Relaxed crystal structures

MgSc2Se4 (Fd-3m), relaxed in r2SCAN:
{"group": "Fd-3m", "origin": 2, "cell": {"a": 11.176}, "sites": [["Mg", "8a", 0.125, 0.125, 0.125], ["Sc", "16d", 0.5, 0.5, 0.5], ["Se", "32e", 0.2575, 0.2575, 0.2575]]}

Mg2HgSe3 (Cc), relaxed in r2SCAN:
{"group": "Cc", "cell": {"a": 7.368, "b": 12.764, "c": 7.39, "beta": 109.59}, "sites": [["Mg", "4a", 0, 0.0821, 0], ["Mg", "4a", 0.0041, 0.249, 0.5004], ["Hg", "4a", 0.0033, 0.4137, 0], ["Se", "4a", 0.3705, 0.0878, 0.116], ["Se", "4a", 0.3743, 0.2571, 0.6309], ["Se", "4a", 0.3895, 0.4161, 0.1308]]}

MgCd2Se3 (Imm2), relaxed in r2SCAN:
{"group": "Imm2", "cell": {"a": 4.298, "b": 12.873, "c": 6.06}, "sites": [["Mg", "2a", 0, 0, 0], ["Cd", "4d", 0, 0.3344, 0.9968], ["Se", "2b", 0, 0.5, 0.7349], ["Se", "4d", 0, 0.1628, 0.7539]]}

MgCd2Se3 (Cmc21), relaxed in r2SCAN:
{"group": "Cmc2_1", "cell": {"a": 12.884, "b": 7.442, "c": 6.999}, "sites": [["Cd", "8b", 0.1654, 0.3315, 0], ["Mg", "4a", 0, 0.1648, 0.5007], ["Se", "8b", 0.1627, 0.3299, 0.3803], ["Se", "4a", 0, 0.1577, 0.8686]]}

Mg2HgSe3 (Cmc21), relaxed in r2SCAN:
{"group": "Cmc2_1", "cell": {"a": 12.767, "b": 7.381, "c": 6.956}, "sites": [["Mg", "8b", 0.1683, 0.3334, 0], ["Hg", "4a", 0, 0.1722, 0.5018], ["Se", "8b", 0.1721, 0.3405, 0.3702], ["Se", "4a", 0, 0.1746, 0.8872]]}
